Relaxed structures from a DFT study of Si on Al's site in a stack of amorphous Al2O3 between Ru(0001) electrodes

They can include metastable forms and reference structures, such as a clean host or a free molecule. Learned potentials proposed many of the starting structures, and made any amorphous part.

A periodic cell (Al55O84Ru75Si), relaxed in r2SCAN:
215
Lattice="9.7515 0 0 0.3751 9.7442 0 0.039 -0.5959 27.3026" pbc="T T T"
Ru 3.373 0.411 0.034
Ru 8.606 1.707 0.021
Ru 1.468 2.362 0.048
Ru 4.045 2.96 0.03
Ru 9.381 4.269 0.017
Ru 4.803 5.555 0.004
Ru 0.368 6.845 0.038
Ru 2.984 7.559 0.013
Ru 5.987 1.036 0.069
Ru 2.176 4.997 0.057
Ru 5.557 8.211 0.054
Ru 6.354 5.172 2.039
Ru 4.844 -0.041 2.085
Ru 7.483 0.609 2.085
Ru 0.341 1.252 2.07
Ru 2.972 1.925 2.125
Ru 5.587 2.585 2.092
Ru 8.214 3.21 2.06
Ru 1.067 3.852 2.139
Ru 3.717 4.501 2.106
Ru 8.973 5.812 2.087
Ru 1.843 6.475 2.088
Ru 4.459 7.094 2.089
Ru 7.105 7.76 2.059
Ru 9.729 8.405 2.073
Ru 2.589 9.068 2.06
Ru 3.338 0.402 4.226
Ru 5.979 1.063 4.228
Ru 8.604 1.704 4.22
Ru 4.102 3.001 4.234
Ru 6.725 3.659 4.215
Ru 9.334 4.303 4.234
Ru 2.227 4.945 4.238
Ru 4.863 5.6 4.221
Ru 7.471 6.251 4.243
Ru 0.328 6.9 4.225
Ru 2.978 7.567 4.211
Ru 5.605 8.19 4.223
Ru 8.23 8.848 4.22
Ru 1.101 9.494 4.233
Ru 1.482 2.339 4.254
Ru 4.839 -0.033 6.335
Ru 1.831 6.48 6.343
Ru 7.467 0.627 6.367
Ru 0.34 1.267 6.386
Ru 2.974 1.916 6.417
Ru 5.619 2.566 6.353
Ru 8.236 3.222 6.388
Ru 1.08 3.864 6.401
Ru 3.729 4.52 6.373
Ru 6.362 5.169 6.373
Ru 8.981 5.81 6.376
Ru 4.476 7.099 6.373
Ru 7.094 7.753 6.402
Ru 9.725 8.404 6.373
Ru 2.591 9.075 6.386
Ru 3.348 0.379 8.45
Ru 5.921 1.023 8.414
Ru 8.609 1.646 8.44
Ru 4.122 3.026 8.424
Ru 6.693 3.645 8.404
Ru 2.249 4.975 8.423
Ru 4.841 5.639 8.42
Ru 0.367 6.903 8.438
Ru 2.938 7.509 8.409
Ru 5.557 8.203 8.442
Ru 8.263 8.841 8.408
Ru 1.132 9.48 8.42
Ru 1.48 2.34 8.469
Ru 9.363 4.321 8.472
Ru 7.514 6.289 8.57
O 4.794 -0.062 9.952
O 6.118 3.378 10.277
O 8.623 1.033 10.477
Al 2.637 4.008 10.655
Si 7.673 7.126 10.799
O 1.525 2.5 11.048
Al 9.495 2.438 11.064
O 8.869 4.136 11.085
Al 7.048 4.4 11.298
O 7.254 8.642 11.38
Al 5.179 -0.093 11.675
O 6.524 6.129 11.668
O 3.917 3.617 11.901
O 1.8 5.045 11.946
Al 7.863 0.431 11.963
O 8.944 6.748 12.064
Al 9.829 5.185 12.157
O 6.295 1.146 12.321
O 3.897 1.048 12.455
Al 2.317 1.811 12.461
Al 5.284 2.625 12.735
O 9.075 1.93 12.756
O 4.873 8.432 12.799
O 6.839 3.623 12.871
Al 5.625 6.833 13.061
O 1.583 0.363 13.187
Al 3.03 4.567 13.235
O 8.991 9.208 13.271
O 4.219 5.919 13.478
Al 8.691 7.558 13.714
Al 3.603 9.442 13.695
O 2.315 2.923 13.803
O 9.399 4.506 13.757
Al 9.698 0.665 14.011
Al 8.117 3.192 14.121
O 7.002 7.196 14.219
O 4.834 3.135 14.416
O 2.275 5.242 14.741
O 9.961 6.995 14.847
O 3.189 8.157 14.956
O 8.481 1.621 15.076
Al 0.565 5.212 15.111
O 3.649 0.712 15.184
Al 3.306 2.489 15.247
Al 3.576 6.373 15.212
O 0.516 -0.14 15.544
O 7.314 4.015 15.559
O 5.236 5.941 15.807
Al 5.529 4.12 15.864
Al 6.612 7.298 16.009
Al 1.198 7.904 16.067
O 1.853 2.302 16.418
O 7.91 8.644 16.402
Al 3.812 9.191 16.382
Al 7.703 0.696 16.457
O 3.923 3.573 16.605
O 9.733 4.744 16.611
O 6.2 1.419 16.846
O 2.541 6.777 16.759
Al 0.855 0.977 16.868
O 5.267 8.339 16.872
Al 8.087 4.569 17.137
O 7.491 6.34 17.332
O 2.097 -0.199 17.588
O 9.048 1.181 17.737
O 0.431 7.99 17.688
Al 2.658 3.081 17.808
O 6.178 3.992 17.774
Al 8.494 7.656 18.105
Al 5.63 2.285 18.188
Al 2.969 6.237 18.354
Al 5.618 7.885 18.546
O 3.89 1.951 18.633
O 4.715 6.349 18.606
O 8.608 3.94 18.826
O 2.529 4.624 18.816
O 1.219 2.545 18.994
O 7.205 8.563 19.006
Al 1.5 8.712 18.954
Al 5.641 4.986 19.145
Al 9.184 2.249 19.212
O 6.656 1.655 19.598
O 2.54 7.425 19.567
O 4.895 8.927 19.736
O 9.031 6.794 19.76
Al 1.639 3.855 20.139
O 10.047 9.157 20.135
O 5.043 3.778 20.201
Al 8.505 5.127 20.233
O 6.74 5.847 20.184
Al 6.138 0.001 20.26
Al 3.426 1.463 20.263
O 2.255 0.159 20.501
Al 3.565 8.239 20.815
Al 6.258 2.843 20.937
O 9.412 1.816 21.035
O 2.698 2.875 21.146
Al 8.903 8.061 21.067
O 7.77 3.792 21.194
O 0.517 4.75 21.158
O 4.85 1.044 21.278
Al 0.718 0.37 21.549
O 7.265 -0.438 21.565
O 4.878 7.304 21.794
Al 6.301 6.227 21.86
O 7.97 6.774 22.285
O 2.585 8.047 22.311
Al 8.425 2.606 22.371
O 6.501 2.365 22.618
O 9.892 8.8 22.572
Al 2.652 2.727 22.885
O 1.646 1.282 23.019
Al 0.6 4.797 22.951
Al 5.039 0.944 23.06
O 5.952 5.059 23.134
Al 7.948 -0.165 23.335
Al 4.128 7.743 23.399
O 4.216 2.44 23.578
O 9.117 3.759 23.571
O 2.151 4.246 23.579
O 3.781 -0.22 23.698
O 8.67 1.389 23.705
O 0.408 6.344 23.73
Al 1.458 7.767 23.654
Al 5.663 3.453 23.897
O 6.29 0.209 23.97
Al 8.467 6.699 24.009
O 5.639 7.435 24.349
O 2.977 6.764 24.372
Al 2.287 0.41 24.453
O 8.282 8.306 24.66
Al 5.929 5.804 24.894
Al 8.566 2.675 25.01
Al 2.891 5.125 25.042
O 1.523 8.949 24.963
O 4.638 4.601 25.114
O 6.82 3.043 25.157
O 7.652 5.704 25.152
Al 6.555 8.731 25.21
O 2.839 1.345 25.824
Ru 1.139 8.868 27.233
Ru 6.75 3.03 27.277
Ru 7.559 5.678 27.292
Ru 8.286 8.286 27.293

A periodic cell (Al55O84Ru75Si), relaxed in r2SCAN:
215
Lattice="9.7515 0 0 0.3751 9.7442 0 0.039 -0.5959 27.3026" pbc="T T T"
Ru 3.352 0.401 0.027
Ru 8.584 1.7 0.014
Ru 1.445 2.357 0.043
Ru 4.025 2.954 0.021
Ru 9.364 4.262 0.011
Ru 2.158 4.99 0.045
Ru 4.787 5.545 -0.003
Ru 0.345 6.834 0.03
Ru 2.961 7.552 -0.002
Ru 5.967 1.027 0.065
Ru 5.538 8.21 0.05
Ru 8.193 3.201 2.049
Ru 6.332 5.163 2.036
Ru 7.464 0.604 2.082
Ru 0.318 1.244 2.061
Ru 2.951 1.916 2.117
Ru 5.567 2.58 2.083
Ru 1.046 3.846 2.129
Ru 3.696 4.494 2.095
Ru 8.953 5.805 2.08
Ru 1.823 6.467 2.073
Ru 4.438 7.088 2.078
Ru 7.08 7.755 2.054
Ru 9.709 8.397 2.061
Ru 2.567 9.061 2.053
Ru 5.197 9.695 2.078
Ru 3.314 0.389 4.214
Ru 5.958 1.055 4.212
Ru 8.579 1.698 4.217
Ru 1.457 2.333 4.245
Ru 4.081 2.995 4.224
Ru 6.704 3.646 4.209
Ru 9.313 4.288 4.223
Ru 2.203 4.935 4.225
Ru 4.839 5.595 4.209
Ru 7.448 6.245 4.227
Ru 0.311 6.893 4.212
Ru 2.957 7.556 4.199
Ru 5.58 8.183 4.221
Ru 8.212 8.838 4.207
Ru 1.076 9.484 4.225
Ru 4.815 -0.031 6.303
Ru 6.322 5.138 6.345
Ru 1.811 6.465 6.331
Ru 7.436 0.613 6.36
Ru 0.313 1.258 6.38
Ru 2.946 1.899 6.398
Ru 5.6 2.554 6.354
Ru 8.207 3.212 6.39
Ru 1.058 3.853 6.392
Ru 3.696 4.511 6.365
Ru 8.971 5.79 6.354
Ru 4.455 7.092 6.371
Ru 7.06 7.756 6.399
Ru 9.702 8.393 6.359
Ru 2.569 9.056 6.377
Ru 3.309 0.376 8.435
Ru 5.902 1.013 8.405
Ru 8.567 1.627 8.431
Ru 4.067 3.016 8.394
Ru 6.669 3.643 8.429
Ru 2.225 4.963 8.42
Ru 4.814 5.606 8.41
Ru 7.488 6.241 8.429
Ru 0.343 6.879 8.418
Ru 2.914 7.495 8.405
Ru 8.239 8.833 8.407
Ru 1.108 9.47 8.407
Ru 1.47 2.318 8.459
Ru 9.35 4.316 8.476
Ru 5.524 8.188 8.549
O 4.738 0.018 9.917
O 6.366 3.578 10.349
Si 6.956 7.393 10.367
O 8.603 1.05 10.463
Al 2.704 3.966 10.672
O 1.527 2.486 11.046
Al 9.487 2.44 11.08
O 9.031 4.174 11.054
Al 7.285 4.662 11.336
O 7.124 8.764 11.315
O 6.437 6.285 11.579
Al 5.104 0.003 11.684
O 4.045 3.647 11.864
O 1.928 5.016 11.949
Al 7.802 0.459 11.961
O 6.238 1.274 12.291
Al 9.969 5.148 12.254
O 9.058 6.58 12.284
O 3.732 0.925 12.354
Al 2.236 1.756 12.481
O 9.03 1.904 12.747
Al 5.472 2.868 12.678
O 4.908 8.463 12.829
O 6.995 3.826 12.894
Al 5.666 6.89 13.09
O 1.501 0.34 13.243
Al 3.139 4.551 13.245
O 8.894 9.193 13.273
O 4.281 5.94 13.502
Al 8.736 7.493 13.71
Al 3.573 9.423 13.671
O 2.402 2.91 13.765
O 9.579 4.358 13.833
Al 9.63 0.616 14.026
Al 8.197 3.217 14.168
O 7.025 7.188 14.255
O 4.9 3.207 14.372
O 2.351 5.21 14.761
O 9.977 6.967 14.932
O 3.192 8.157 14.96
O 3.681 0.706 15.147
O 8.483 1.621 15.091
Al 3.371 2.477 15.21
Al 0.645 5.193 15.168
Al 3.609 6.382 15.223
O 0.476 -0.158 15.57
O 7.364 4.025 15.599
Al 5.573 4.138 15.879
O 5.257 5.942 15.852
Al 6.64 7.296 16.028
Al 1.203 7.9 16.106
O 1.887 2.298 16.391
Al 3.834 9.199 16.362
Al 7.724 0.692 16.477
O 7.925 8.645 16.46
O 3.987 3.515 16.595
O 9.798 4.73 16.671
O 6.215 1.413 16.844
O 2.558 6.777 16.77
Al 0.873 0.983 16.852
O 5.282 8.348 16.877
Al 8.14 4.585 17.163
O 7.522 6.338 17.355
O 2.117 -0.192 17.577
O 9.071 1.193 17.744
O 0.453 7.996 17.73
Al 2.684 3.076 17.787
O 6.184 3.991 17.808
Al 8.507 7.675 18.117
Al 5.631 2.283 18.169
Al 2.98 6.25 18.363
O 3.904 1.963 18.649
O 4.723 6.367 18.625
Al 5.626 7.899 18.55
O 8.626 3.939 18.849
O 2.563 4.621 18.801
O 1.246 2.549 18.987
O 7.211 8.565 19.04
Al 1.522 8.739 18.975
Al 9.222 2.257 19.209
Al 5.638 4.995 19.161
O 6.619 1.67 19.614
O 2.542 7.426 19.584
O 4.891 8.933 19.74
O 9.043 6.799 19.781
Al 1.666 3.864 20.126
O 10.042 9.168 20.145
Al 8.516 5.136 20.237
O 6.754 5.856 20.185
Al 6.128 0.013 20.276
Al 3.422 1.456 20.263
O 5.031 3.836 20.269
O 2.241 0.154 20.484
Al 3.573 8.237 20.821
Al 6.263 2.877 20.936
O 9.419 1.827 21.035
O 2.697 2.868 21.147
Al 8.895 8.073 21.065
O 7.777 3.812 21.212
O 0.537 4.75 21.153
O 4.82 1.017 21.301
Al 0.712 0.374 21.548
O 7.266 -0.42 21.578
O 4.884 7.308 21.812
Al 6.302 6.222 21.855
O 7.958 6.789 22.299
O 2.592 8.062 22.323
Al 8.427 2.609 22.366
O 6.495 2.367 22.611
O 9.891 8.803 22.581
Al 2.652 2.725 22.881
Al 0.603 4.799 22.943
O 1.647 1.278 23.018
Al 5.03 0.94 23.068
O 5.952 5.062 23.142
Al 7.946 -0.161 23.337
Al 4.125 7.745 23.412
O 4.211 2.437 23.59
O 9.12 3.763 23.57
O 2.151 4.245 23.578
O 3.782 -0.222 23.73
O 8.667 1.394 23.706
O 0.406 6.344 23.728
Al 1.45 7.773 23.651
Al 5.66 3.448 23.888
O 6.289 0.215 23.974
Al 8.467 6.704 24.012
O 2.969 6.767 24.383
O 5.624 7.432 24.384
Al 2.278 0.409 24.454
O 8.278 8.309 24.671
Al 5.932 5.792 24.885
Al 8.563 2.686 25.001
Al 2.886 5.122 25.035
O 1.513 8.949 24.969
O 4.632 4.601 25.116
O 6.816 3.049 25.154
O 7.653 5.706 25.157
Al 6.551 8.738 25.209
O 2.821 1.346 25.828
Ru 1.123 8.864 27.225
Ru 6.733 3.026 27.273
Ru 7.539 5.67 27.289
Ru 8.27 8.28 27.284

A periodic cell (Al55O84Ru75Si), relaxed in r2SCAN:
215
Lattice="9.7515 0 0 0.3751 9.7442 0 0.039 -0.5959 27.3026" pbc="T T T"
Ru 3.345 0.413 0.031
Ru 8.578 1.711 0.018
Ru 1.44 2.368 0.047
Ru 4.018 2.967 0.024
Ru 9.357 4.274 0.015
Ru 2.152 5.002 0.05
Ru 4.781 5.556 0.001
Ru 0.339 6.845 0.035
Ru 2.955 7.563 0.004
Ru 5.962 1.037 0.067
Ru 5.533 8.221 0.054
Ru 6.325 5.175 2.041
Ru 4.815 -0.036 2.081
Ru 7.457 0.618 2.087
Ru 0.312 1.257 2.066
Ru 2.945 1.93 2.12
Ru 5.561 2.594 2.085
Ru 8.186 3.214 2.054
Ru 1.038 3.859 2.132
Ru 3.689 4.508 2.101
Ru 8.946 5.818 2.085
Ru 1.816 6.48 2.079
Ru 4.432 7.1 2.083
Ru 7.073 7.767 2.059
Ru 9.702 8.41 2.065
Ru 2.56 9.074 2.057
Ru 3.305 0.403 4.216
Ru 5.951 1.074 4.214
Ru 8.571 1.716 4.224
Ru 1.45 2.349 4.248
Ru 4.078 3.011 4.229
Ru 6.697 3.661 4.22
Ru 9.306 4.302 4.227
Ru 2.195 4.948 4.23
Ru 4.836 5.608 4.217
Ru 7.44 6.257 4.234
Ru 0.303 6.908 4.218
Ru 2.95 7.571 4.204
Ru 5.574 8.198 4.225
Ru 8.205 8.851 4.21
Ru 1.069 9.498 4.229
Ru 4.807 -0.009 6.299
Ru 1.803 6.482 6.335
Ru 7.425 0.627 6.36
Ru 0.306 1.277 6.381
Ru 2.94 1.914 6.396
Ru 5.597 2.574 6.369
Ru 8.192 3.234 6.405
Ru 1.05 3.87 6.397
Ru 3.689 4.528 6.372
Ru 6.315 5.148 6.364
Ru 8.965 5.803 6.362
Ru 4.448 7.108 6.374
Ru 7.053 7.771 6.405
Ru 9.694 8.409 6.364
Ru 2.561 9.073 6.381
Ru 3.296 0.397 8.439
Ru 5.9 1.031 8.408
Ru 8.551 1.642 8.424
Ru 4.054 3.038 8.396
Ru 2.219 4.985 8.427
Ru 4.8 5.62 8.422
Ru 7.484 6.264 8.436
Ru 0.336 6.897 8.421
Ru 2.906 7.511 8.409
Ru 8.229 8.853 8.41
Ru 1.102 9.494 8.409
Ru 1.473 2.337 8.46
Ru 6.672 3.675 8.492
Ru 9.348 4.331 8.488
Ru 5.505 8.219 8.54
O 4.734 0.052 9.912
Si 6.868 7.42 10.347
O 8.626 0.988 10.43
O 6.511 3.754 10.419
Al 2.735 3.972 10.676
Al 9.51 2.386 11.04
O 1.553 2.476 11.037
O 9.127 4.119 11.043
O 7.109 8.784 11.296
Al 7.463 4.838 11.446
O 6.365 6.338 11.571
Al 5.109 0.036 11.681
O 4.094 3.664 11.84
Al 7.814 0.44 11.94
O 1.975 5.014 11.983
O 3.728 0.917 12.343
O 6.262 1.308 12.261
Al 0.275 5.022 12.302
O 8.857 6.299 12.327
Al 2.233 1.731 12.472
Al 5.559 2.945 12.616
O 9.042 1.828 12.709
O 4.927 8.491 12.839
O 7.076 3.87 12.93
Al 5.646 6.915 13.094
O 1.51 0.311 13.239
O 8.927 9.095 13.209
Al 3.209 4.514 13.266
O 4.276 5.96 13.513
O 2.427 2.886 13.745
Al 8.705 7.406 13.686
Al 3.587 9.421 13.669
O 9.656 4.247 13.882
Al 9.626 0.55 13.995
Al 8.216 3.187 14.198
O 4.905 3.26 14.328
O 7.006 7.178 14.265
O 2.398 5.152 14.796
O 9.999 6.913 14.874
O 3.207 8.149 14.958
O 3.697 0.698 15.146
O 8.47 1.564 15.057
Al 3.39 2.465 15.191
Al 0.692 5.141 15.194
Al 3.619 6.374 15.229
O 0.472 -0.19 15.556
O 7.385 3.994 15.624
Al 5.587 4.128 15.877
O 5.26 5.926 15.866
Al 6.635 7.285 16.039
Al 1.185 7.867 16.089
O 1.888 2.292 16.374
Al 3.835 9.19 16.36
Al 7.724 0.669 16.472
O 7.928 8.625 16.459
O 4.022 3.459 16.593
O 9.806 4.753 16.699
Al 0.876 0.967 16.828
O 6.222 1.402 16.838
O 2.55 6.768 16.763
O 5.281 8.338 16.882
Al 8.147 4.58 17.182
O 7.52 6.328 17.362
O 2.116 -0.195 17.57
O 9.076 1.187 17.724
O 0.45 7.98 17.719
Al 2.692 3.05 17.78
O 6.188 3.985 17.817
Al 8.507 7.662 18.126
Al 5.627 2.275 18.158
Al 2.975 6.24 18.36
O 4.718 6.358 18.626
Al 5.624 7.888 18.558
O 3.906 1.947 18.653
O 2.568 4.605 18.785
O 8.632 3.927 18.856
O 1.25 2.535 18.979
O 7.21 8.56 19.039
Al 1.52 8.732 18.964
Al 9.227 2.242 19.203
Al 5.634 4.987 19.167
O 6.615 1.665 19.609
O 2.538 7.419 19.578
O 4.889 8.925 19.742
O 9.044 6.793 19.781
Al 1.666 3.855 20.116
O 10.038 9.165 20.133
Al 8.517 5.129 20.242
O 6.753 5.853 20.183
Al 6.125 0.009 20.276
Al 3.421 1.448 20.267
O 5.025 3.834 20.279
O 2.238 0.146 20.482
Al 3.568 8.229 20.82
Al 6.26 2.871 20.935
O 9.416 1.822 21.03
O 2.693 2.862 21.143
O 0.539 4.743 21.147
Al 8.893 8.07 21.064
O 7.772 3.809 21.214
O 4.819 1.012 21.302
Al 0.711 0.37 21.544
O 7.264 -0.424 21.577
O 4.88 7.302 21.811
Al 6.3 6.217 21.855
O 7.958 6.784 22.295
O 2.589 8.056 22.32
Al 8.425 2.606 22.366
O 6.493 2.363 22.611
O 9.89 8.802 22.574
Al 2.651 2.724 22.88
Al 0.604 4.796 22.939
O 1.646 1.277 23.015
Al 5.028 0.938 23.07
O 5.953 5.06 23.143
Al 7.944 -0.162 23.336
Al 4.124 7.743 23.412
O 4.21 2.436 23.589
O 9.121 3.76 23.568
O 2.152 4.244 23.576
O 3.778 -0.223 23.729
O 8.666 1.393 23.705
O 0.405 6.342 23.723
Al 1.449 7.771 23.652
Al 5.658 3.447 23.889
O 6.287 0.213 23.976
Al 8.465 6.701 24.01
O 2.966 6.767 24.383
O 5.623 7.432 24.382
Al 2.275 0.41 24.454
O 8.277 8.307 24.666
Al 5.931 5.792 24.887
Al 8.562 2.684 25.002
Al 2.884 5.123 25.036
O 1.508 8.95 24.966
O 4.629 4.602 25.118
O 6.815 3.05 25.155
O 7.652 5.708 25.159
Al 6.552 8.735 25.211
O 2.813 1.351 25.828
Ru 1.117 8.875 27.228
Ru 6.729 3.037 27.277
Ru 7.533 5.682 27.293
Ru 8.264 8.292 27.29

A periodic cell (Al55O84Ru75Si), relaxed in r2SCAN:
215
Lattice="9.7515 0 0 0.3751 9.7442 0 0.039 -0.5959 27.3026" pbc="T T T"
Ru 3.432 0.377 0.018
Ru 8.664 1.678 0.011
Ru 1.529 2.329 0.037
Ru 4.106 2.927 0.024
Ru 9.441 4.236 0.002
Ru 4.859 5.526 0.003
Ru 0.425 6.813 0.02
Ru 3.044 7.528 -0.001
Ru 5.623 8.169 0.039
Ru 6.05 1.011 0.06
Ru 2.232 4.963 0.051
Ru 8.278 3.176 2.048
Ru 6.415 5.139 2.031
Ru 7.168 7.73 2.048
Ru 2.651 9.035 2.045
Ru 7.545 0.577 2.074
Ru 0.403 1.216 2.058
Ru 3.033 1.889 2.114
Ru 5.649 2.552 2.083
Ru 1.131 3.818 2.129
Ru 3.777 4.464 2.1
Ru 9.038 5.779 2.069
Ru 1.902 6.441 2.076
Ru 4.521 7.061 2.079
Ru 9.789 8.371 2.053
Ru 5.281 9.671 2.075
Ru 3.403 0.369 4.212
Ru 6.045 1.025 4.21
Ru 8.668 1.67 4.202
Ru 1.548 2.305 4.24
Ru 4.164 2.966 4.224
Ru 6.798 3.615 4.203
Ru 9.399 4.272 4.216
Ru 2.292 4.909 4.231
Ru 4.923 5.569 4.208
Ru 7.545 6.222 4.222
Ru 0.391 6.862 4.213
Ru 3.047 7.526 4.193
Ru 5.669 8.154 4.204
Ru 8.295 8.81 4.205
Ru 1.166 9.458 4.219
Ru 4.905 -0.069 6.313
Ru 5.688 2.515 6.34
Ru 6.438 5.137 6.323
Ru 1.902 6.444 6.329
Ru 7.532 0.593 6.357
Ru 0.405 1.23 6.372
Ru 3.031 1.88 6.403
Ru 8.328 3.179 6.371
Ru 1.149 3.831 6.395
Ru 3.79 4.487 6.355
Ru 9.048 5.767 6.375
Ru 4.543 7.074 6.368
Ru 7.155 7.718 6.389
Ru 9.796 8.369 6.353
Ru 2.661 9.035 6.369
Ru 6.786 3.642 8.344
Ru 3.393 0.351 8.438
Ru 5.989 0.966 8.398
Ru 8.647 1.602 8.428
Ru 1.557 2.288 8.448
Ru 4.213 3.019 8.413
Ru 2.301 4.946 8.403
Ru 4.955 5.533 8.402
Ru 0.44 6.875 8.419
Ru 3.007 7.488 8.394
Ru 5.625 8.192 8.427
Ru 8.327 8.808 8.378
Ru 1.205 9.435 8.403
Ru 9.412 4.283 8.51
Ru 7.57 6.294 8.547
O 5.588 3.985 9.925
O 4.778 -0.047 9.965
O 8.616 1.039 10.518
Al 2.555 4.047 10.635
O 9.103 4.108 10.8
Si 7.496 7.027 10.798
Al 9.501 2.44 11.088
O 1.576 2.491 11.07
O 7.131 8.577 11.39
Al 5.768 4.517 11.539
Al 5.09 -0.096 11.677
O 6.209 6.226 11.721
Al 7.78 0.303 11.868
O 1.75 5.076 11.946
O 4.078 3.867 11.958
Al 9.722 5.16 12.027
O 8.756 6.691 12.043
O 6.269 1.053 12.378
O 3.867 1.166 12.495
Al 2.222 1.818 12.527
O 6.649 3.571 12.744
O 9.112 2.045 12.812
O 4.726 8.526 12.86
Al 5.228 2.41 12.965
O 1.515 0.388 13.238
Al 2.937 4.69 13.246
Al 5.515 6.981 13.176
O 8.974 9.201 13.199
O 4.15 5.992 13.558
O 9.301 4.561 13.672
Al 8.616 7.559 13.671
Al 3.105 -0.281 13.787
O 2.377 3.006 13.788
Al 9.564 0.703 14.029
Al 8.033 3.227 14.023
O 6.927 7.295 14.247
O 4.861 3.041 14.56
O 2.168 5.32 14.737
O 9.865 7.043 14.841
O 8.277 1.618 15.028
O 3.056 8.19 15.04
Al 0.449 5.253 15.051
O 3.572 0.742 15.221
Al 3.256 2.538 15.307
Al 3.489 6.387 15.308
O 7.267 4.092 15.461
O 0.413 -0.082 15.559
O 5.185 5.993 15.835
Al 5.498 4.155 15.901
Al 6.557 7.349 16.048
Al 1.143 7.944 16.052
O 1.791 2.322 16.416
O 7.806 8.698 16.449
Al 7.574 0.753 16.485
Al 3.735 9.253 16.453
O 3.814 3.696 16.625
O 9.678 4.725 16.555
O 2.47 6.772 16.816
Al 0.764 1.021 16.901
O 5.179 8.378 16.903
O 6.099 1.486 16.964
Al 8.039 4.584 17.092
O 7.453 6.36 17.331
O 2 -0.167 17.616
O 8.944 1.226 17.719
O 6.181 4.062 17.672
O 0.358 8.004 17.672
Al 2.574 3.107 17.826
Al 8.432 7.674 18.121
Al 5.577 2.4 18.317
Al 2.923 6.224 18.398
O 3.801 1.934 18.599
O 4.677 6.376 18.646
Al 5.526 7.946 18.577
O 8.533 3.98 18.817
O 2.47 4.621 18.87
Al 1.418 8.696 18.946
O 1.108 2.545 18.982
O 7.134 8.549 19.035
Al 5.696 5.039 19.075
Al 9.025 2.25 19.236
O 6.795 1.648 19.618
O 2.495 7.45 19.57
O 8.993 6.814 19.768
O 4.833 9.017 19.754
O 5.162 3.622 19.914
O 10.002 9.182 20.14
Al 3.416 1.429 20.244
Al 1.566 3.808 20.157
O 6.706 5.832 20.226
Al 6.156 0.022 20.268
Al 8.48 5.14 20.251
O 2.228 0.17 20.566
Al 3.513 8.256 20.825
Al 6.273 2.811 20.949
O 9.393 1.835 21.061
O 2.715 2.877 21.12
Al 8.891 8.064 21.098
O 4.904 1.138 21.24
O 7.762 3.79 21.205
O 0.486 4.755 21.169
O 7.24 -0.444 21.594
Al 0.685 0.399 21.568
O 4.851 7.317 21.743
Al 6.286 6.268 21.895
O 7.979 6.77 22.288
O 2.561 8.001 22.317
Al 8.421 2.62 22.4
O 6.51 2.373 22.64
O 9.885 8.812 22.581
Al 2.66 2.739 22.869
O 1.638 1.311 23.028
Al 0.6 4.805 22.962
Al 5.066 0.965 23.052
O 5.919 5.054 23.11
Al 7.945 -0.156 23.369
Al 4.121 7.739 23.367
O 3.782 -0.211 23.618
O 4.223 2.451 23.563
O 9.123 3.767 23.587
O 2.166 4.264 23.556
O 8.676 1.393 23.72
O 0.408 6.348 23.748
Al 1.458 7.765 23.676
Al 5.666 3.472 23.92
O 6.287 0.223 24.001
Al 8.463 6.692 24.019
O 5.68 7.436 24.225
Al 2.311 0.42 24.435
O 3.003 6.769 24.393
O 8.28 8.299 24.669
Al 5.907 5.848 24.923
Al 8.581 2.678 25.029
Al 2.901 5.119 25.041
O 1.549 8.962 24.957
O 4.651 4.598 25.114
O 7.634 5.682 25.131
O 6.831 3.028 25.161
Al 6.534 8.702 25.206
O 2.907 1.314 25.812
Ru 1.197 8.841 27.227
Ru 6.802 3 27.274
Ru 7.613 5.649 27.279
Ru 8.34 8.254 27.275
